Relaxed surfaces of Ba3Ta4O12 (P4/mmm)

Miller indices refer to the conventional cell with roughly a = 8.1 Å, c = 4.0 Å. A slab's termination, or an adsorbate's site, needn't be the most stable one. Unless it was free, the lattice is the bulk crystal's, which may come from another functional.

A (100) slab (6 Ba, 24 O and 8 Ta atoms), relaxed in r2SCAN with the first 19 atoms held:
38
Lattice="4.0435 0 0 0 8.0895 0 0 0 30.0084" pbc="T T F"
Ba 0 0 11.945
O 2.022 2.015 11.945
Ba 0 4.045 11.945
O 2.022 6.074 11.945
O 2.022 0 13.917
O 0 2.043 13.947
O 0 6.047 13.947
Ta 2.022 1.971 14.019
O 2.022 4.045 13.974
Ta 2.022 6.119 14.019
O 2.022 2.073 15.99
Ba 0 4.045 15.99
O 2.022 6.017 15.99
O 0 2.043 18.032
Ta 2.022 1.971 17.96
O 2.022 4.045 18.005
O 0 6.047 18.032
Ta 2.022 6.119 17.96
O 2.022 0 18.062
Ba 0 4.045 7.772
O 2.022 2.312 7.951
O 2.022 5.777 7.951
Ta 2.022 1.989 9.754
Ta 2.022 6.101 9.754
O 2.022 0 9.926
O 0 2.056 9.93
O 0 6.034 9.93
O 2.022 4.045 10.028
Ba 0 0 20.034
O 2.022 2.015 20.055
Ba 0 4.045 20.05
O 2.022 6.075 20.055
Ta 2.022 2.02 21.987
Ta 2.022 6.069 21.987
O 2.022 0 22.083
O 0 2.022 22.082
O 2.022 4.045 22.075
O 0 6.068 22.082

A (100) slab (12 Ba, 48 O and 16 Ta atoms), relaxed in r2SCAN:
76
Lattice="4.0435 0 0 0 16.1791 0 0 0 31.9791" pbc="T T F"
Ba 0 12.134 7.77
O 2.022 10.383 7.929
O 2.022 13.886 7.929
Ta 2.022 10.062 9.734
Ta 2.022 14.206 9.734
O 2.022 0.033 9.88
O 0 2.035 9.931
O 2.022 4.045 9.895
O 0 6.055 9.931
O 2.022 8.057 9.88
O 0 10.13 9.918
O 0 14.139 9.918
Ta 2.022 2.034 10.024
Ta 2.022 6.056 10.024
O 2.022 12.134 9.999
O 2.022 2.037 11.935
O 2.022 6.053 11.935
Ba 0 8.145 11.926
O 2.022 10.071 11.941
Ba 0 12.134 11.891
O 2.022 14.198 11.941
Ba 0 16.124 11.926
Ba 0 4.045 11.966
O 2.022 0.003 13.913
O 2.022 8.087 13.913
O 0 10.133 13.92
O 0 14.136 13.92
O 0 2.051 13.959
O 2.022 4.045 13.983
O 0 6.039 13.959
Ta 2.022 10.062 13.995
O 2.022 12.134 13.963
Ta 2.022 14.206 13.995
Ta 2.022 1.968 14.051
Ta 2.022 6.121 14.051
O 2.022 2.066 16.015
Ba 0 4.045 16.014
O 2.022 6.024 16.015
O 2.022 10.155 15.964
Ba 0 12.134 15.965
O 2.022 14.113 15.964
Ta 2.022 10.058 17.928
Ta 2.022 14.211 17.928
Ta 2.022 1.973 17.984
O 2.022 4.045 18.016
Ta 2.022 6.117 17.984
O 0 10.14 18.02
O 2.022 12.134 17.996
O 0 14.128 18.02
O 0 2.043 18.059
O 0 6.046 18.059
O 2.022 8.092 18.066
O 2.022 16.177 18.066
O 2.022 1.981 20.038
O 2.022 6.108 20.038
O 2.022 10.126 20.044
Ba 0 12.134 20.013
O 2.022 14.142 20.044
Ba 0 0.055 20.053
Ba 0 4.045 20.088
Ba 0 8.034 20.053
O 2.022 4.045 21.98
O 0 10.124 22.048
Ta 2.022 10.123 21.955
O 0 14.145 22.048
Ta 2.022 14.146 21.955
O 0 2.04 22.061
O 0 6.05 22.061
O 2.022 8.122 22.099
O 2.022 12.134 22.084
O 2.022 16.146 22.099
Ta 2.022 1.973 22.245
Ta 2.022 6.117 22.245
O 2.022 2.293 24.05
O 2.022 5.796 24.05
Ba 0 4.045 24.209

A (110) slab (6 Ba, 24 O and 8 Ta atoms), relaxed in r2SCAN with the first 15 atoms held:
38
Lattice="4.0435 0 0 0 11.4403 0 0 0 27.2096" pbc="T T F"
Ba 0 0 12.154
O 0 2.831 12.154
Ta 2.022 2.933 12.154
Ta 2.022 8.507 12.154
O 0 8.609 12.154
O 2.022 1.435 13.589
O 2.022 4.254 13.62
O 2.022 7.186 13.62
O 2.022 10.005 13.589
Ta 2.022 5.72 14.941
O 0 0 14.986
Ba 0 2.86 15.015
O 0 5.72 15.043
Ba 0 8.58 15.015
Ta 2.022 0 15.088
O 2.022 1.479 8.108
O 2.022 9.961 8.108
Ba 0 2.822 8.899
Ba 0 8.619 8.899
Ta 2.022 0 9.229
O 0 0 9.433
O 0 5.72 9.767
Ta 2.022 5.72 10.001
O 2.022 3.881 10.419
O 2.022 7.56 10.419
O 2.022 1.373 10.897
O 2.022 10.067 10.897
O 2.022 1.446 16.433
O 2.022 4.308 16.437
O 2.022 7.133 16.437
O 2.022 9.994 16.433
O 0 2.886 17.784
Ta 2.022 2.992 17.775
Ta 2.022 8.449 17.775
O 0 8.554 17.784
Ba 0 5.72 19.015
O 2.022 4.024 19.313
O 2.022 7.416 19.313

A (111) slab (12 Ba, 48 O and 16 Ta atoms), relaxed in r2SCAN with the first 29 atoms held:
76
Lattice="9.0438 0 0 1.8079 8.8613 0 0 0 29.7878" pbc="T T F"
O 4.524 1.802 12.829
O 2.67 4.073 12.829
O 9.95 6.272 12.847
O 8.135 8.495 12.847
O 1.793 1.464 13.659
Ta 6.287 1.536 13.675
Ba 9.046 3.694 13.675
Ta 2.761 5.853 13.675
O 7.255 5.925 13.692
Ba 5.428 8.125 13.675
O 8.142 1.116 14.504
O 6.378 3.316 14.521
O 4.524 5.587 14.521
O 2.721 7.755 14.504
O 5.448 0.718 15.326
Ta 6.287 5.134 15.284
O 1.793 5.194 15.326
Ba 9.046 7.387 15.326
Ta 0.954 0.779 15.369
O 2.716 0.326 16.131
O 0.862 2.596 16.131
O 8.142 4.796 16.149
O 6.327 7.019 16.149
Ta 4.479 0.059 16.977
Ba 7.238 2.218 16.977
Ta 0.954 4.377 16.977
O 5.448 4.448 16.994
Ba 3.62 6.649 16.977
O 10.837 8.849 16.961
O 3.955 3.231 7.662
Ba 1.759 1.437 8.484
O 9.363 3.681 8.879
O 5.478 8.439 8.88
Ta 4.704 3.842 9.16
O 6.453 3.243 9.42
O 4.468 5.675 9.421
O 8.291 1.252 9.622
O 2.884 7.873 9.623
Ba 5.755 0.575 10.103
Ba 1.713 5.524 10.103
Ta 8.303 3.008 10.214
Ta 4.607 7.534 10.214
O 3.604 2.944 10.381
O 8.996 7.346 10.496
O 2.738 0.418 11.287
O 0.955 2.6 11.287
O 8.211 4.782 11.271
O 6.326 7.09 11.272
Ta 8.064 6.585 11.924
Ba 10.827 8.842 11.901
Ta 2.752 2.247 12.13
O 7.242 2.163 12.089
O 3.569 6.668 12.091
O 8.163 8.522 17.715
O 4.536 1.761 17.834
O 2.672 4.116 17.772
O 9.947 6.27 17.837
O 9.069 3.619 18.535
Ta 4.485 3.715 18.637
Ta 9.84 8.137 18.652
O 5.744 8.023 18.798
Ba 7.219 5.712 19.121
O 4.431 5.47 19.298
O 8.043 1.109 19.413
O 6.17 3.246 19.389
O 2.63 7.794 19.427
Ta 4.321 8.347 20.022
O 8.973 7.476 20.169
Ta 8.838 2.727 20.296
O 3.524 3.025 20.301
Ba 5.685 0.943 20.501
Ba 2.021 5.474 20.564
O 8.549 4.361 21.045
Ta 2.289 1.943 21.291
O 3.296 0.291 21.609
O 0.499 1.91 21.943

A (101) slab (18 Ba, 72 O and 24 Ta atoms), relaxed in r2SCAN:
114
Lattice="9.0438 0 0 0 16.1791 0 0 0 26.6506" pbc="T T F"
O 3.851 10.128 7.871
O 3.851 14.14 7.871
Ba 8.861 12.134 8.001
O 6.904 1.975 8.925
O 6.904 6.114 8.925
O 7.076 10.348 8.946
O 7.076 13.921 8.946
Ba 5.44 4.045 8.986
O 2.723 4.045 9.117
Ba 5.462 8.205 9.05
O 2.346 12.134 9.083
Ba 5.462 16.064 9.05
O 2.613 0.052 9.188
O 2.613 8.037 9.188
Ta 2.584 9.981 9.159
Ta 2.584 14.287 9.159
Ta 2.542 2.018 9.282
Ta 2.542 6.071 9.282
O 0.635 2.104 9.474
O 0.635 5.986 9.474
O 0.643 10.09 9.452
Ba 5.214 12.134 9.457
O 0.643 14.179 9.452
O 4.09 2.004 10.406
Ta 7.99 2.006 10.401
O 4.09 6.085 10.406
Ta 7.99 6.083 10.401
O 7.971 4.045 10.598
O 7.932 8.103 10.571
Ta 8.035 10.058 10.562
Ta 8.035 14.21 10.562
O 7.932 16.166 10.571
O 3.599 10.178 10.723
O 8.202 12.134 10.673
O 3.599 14.091 10.723
Ba 1.607 4.045 11.587
O 6.286 10.126 11.576
O 6.286 14.142 11.576
O 6.405 2.012 11.683
O 6.405 6.077 11.683
Ba 1.736 12.134 11.683
O 4.566 0.002 12.407
O 0.002 2.018 12.387
Ta 4.552 1.973 12.388
O 4.511 4.045 12.371
O 0.002 6.072 12.387
Ta 4.552 6.117 12.388
O 4.566 8.088 12.407
O 9.034 10.131 12.42
O 9.034 14.138 12.42
O 4.499 12.134 12.48
Ta 4.492 10.029 12.574
Ta 4.492 14.24 12.574
O 2.726 2.057 13.22
O 2.726 6.033 13.22
Ba 7.234 0 13.325
Ba 7.238 4.045 13.3
Ba 7.234 8.09 13.325
O 2.698 10.147 13.431
Ba 7.229 12.134 13.351
O 2.698 14.122 13.431
Ta 0.931 1.939 14.076
Ta 0.931 6.15 14.076
O 5.433 2.041 14.231
O 0.924 4.045 14.171
O 5.433 6.048 14.231
O 0.858 8.092 14.243
O 0.858 16.177 14.243
Ta 0.872 10.062 14.262
O 5.422 10.107 14.264
O 0.913 12.134 14.28
Ta 0.872 14.206 14.262
O 5.422 14.161 14.264
Ba 3.687 4.045 14.968
O 8.063 10.102 14.967
O 8.063 14.167 14.967
O 8.181 2.037 15.074
O 8.181 6.053 15.074
Ba 3.816 12.134 15.064
O 1.824 2.088 15.927
O 1.824 6.001 15.927
O 6.266 4.045 15.977
O 6.536 0.013 16.08
Ta 6.433 1.969 16.089
Ta 6.433 6.121 16.089
O 6.536 8.076 16.08
O 6.496 12.134 16.053
O 1.334 10.094 16.245
Ta 6.478 10.096 16.249
O 1.334 14.175 16.245
Ta 6.478 14.173 16.249
O 4.78 2 17.198
Ba 0.21 4.045 17.194
O 4.78 6.089 17.198
O 4.789 10.193 17.177
O 4.789 14.075 17.177
Ta 2.882 10.108 17.369
Ta 2.882 14.161 17.369
Ta 2.84 1.892 17.492
Ta 2.84 6.198 17.492
O 2.811 8.142 17.463
O 2.701 12.134 17.533
O 2.811 16.127 17.463
Ba 9.006 0.116 17.6
O 3.078 4.045 17.568
Ba 9.006 7.974 17.6
O 7.391 2.258 17.705
O 7.391 5.831 17.705
O 7.564 10.065 17.726
Ba 9.027 12.134 17.665
O 7.564 14.204 17.726
Ba 5.606 4.045 18.65
O 1.572 2.039 18.78
O 1.572 6.051 18.78
